Relaxed crystal structures

TiCoBe2 (I4/mmm), relaxed in r2SCAN:
{"group": "I4/mmm", "cell": {"a": 3.955, "c": 5.301}, "sites": [["Ti", "2a", 0, 0, 0], ["Co", "2b", 0, 0, 0.5], ["Be", "4d", 0, 0.5, 0.25]]}

TiRhBe2 (Fm-3m), relaxed in r2SCAN:
{"group": "Fm-3m", "cell": {"a": 5.654}, "sites": [["Ti", "4a", 0, 0, 0], ["Rh", "4b", 0.5, 0.5, 0.5], ["Be", "8c", 0.25, 0.25, 0.25]]}

LiTiAl2 (I4/mmm), relaxed in r2SCAN:
{"group": "I4/mmm", "cell": {"a": 4.582, "c": 6.071}, "sites": [["Li", "2a", 0, 0, 0], ["Ti", "2b", 0, 0, 0.5], ["Al", "4d", 0, 0.5, 0.25]]}

TiRu2Be (Fm-3m), relaxed in r2SCAN:
{"group": "Fm-3m", "cell": {"a": 5.876}, "sites": [["Ti", "4a", 0, 0, 0], ["Be", "4b", 0.5, 0.5, 0.5], ["Ru", "8c", 0.25, 0.25, 0.25]]}

Ti2MnFe (Fm-3m), relaxed in r2SCAN:
{"group": "Fm-3m", "cell": {"a": 6.085}, "sites": [["Mn", "4a", 0, 0, 0], ["Fe", "4b", 0.5, 0.5, 0.5], ["Ti", "8c", 0.25, 0.25, 0.25]]}

TiIrBe2 (Fm-3m), relaxed in LDA:
{"group": "Fm-3m", "cell": {"a": 5.582}, "sites": [["Ti", "4a", 0, 0, 0], ["Ir", "4b", 0.5, 0.5, 0.5], ["Be", "8c", 0.25, 0.25, 0.25]]}

Ti2TcFe (Fm-3m), relaxed in r2SCAN:
{"group": "Fm-3m", "cell": {"a": 6.065}, "sites": [["Fe", "4a", 0, 0, 0], ["Tc", "4b", 0.5, 0.5, 0.5], ["Ti", "8c", 0.25, 0.25, 0.25]]}

Ti2TcRu (Fm-3m), relaxed in r2SCAN:
{"group": "Fm-3m", "cell": {"a": 6.153}, "sites": [["Ru", "4a", 0, 0, 0], ["Tc", "4b", 0.5, 0.5, 0.5], ["Ti", "8c", 0.25, 0.25, 0.25]]}

TiCrTc2 (Fm-3m), relaxed in r2SCAN:
{"group": "Fm-3m", "cell": {"a": 6.035}, "sites": [["Ti", "4a", 0, 0, 0], ["Cr", "4b", 0.5, 0.5, 0.5], ["Tc", "8c", 0.25, 0.25, 0.25]]}

TiCo2Be (Fm-3m), relaxed in r2SCAN:
{"group": "Fm-3m", "cell": {"a": 5.542}, "sites": [["Ti", "4a", 0, 0, 0], ["Be", "4b", 0.5, 0.5, 0.5], ["Co", "8c", 0.25, 0.25, 0.25]]}

TiVTc2 (P4/mmm), relaxed in r2SCAN:
{"group": "P4/mmm", "cell": {"a": 3.045, "c": 6.111}, "sites": [["Ti", "1a", 0, 0, 0], ["V", "1b", 0, 0, 0.5], ["Tc", "2h", 0.5, 0.5, 0.2585]]}

TiVTc2 (P4/mmm), relaxed in r2SCAN:
{"group": "P4/mmm", "cell": {"a": 3.041, "c": 12.256}, "sites": [["Ti", "2g", 0, 0, 0.1266], ["V", "2g", 0, 0, 0.3767], ["Tc", "1c", 0.5, 0.5, 0], ["Tc", "2h", 0.5, 0.5, 0.2586], ["Tc", "1d", 0.5, 0.5, 0.5]]}
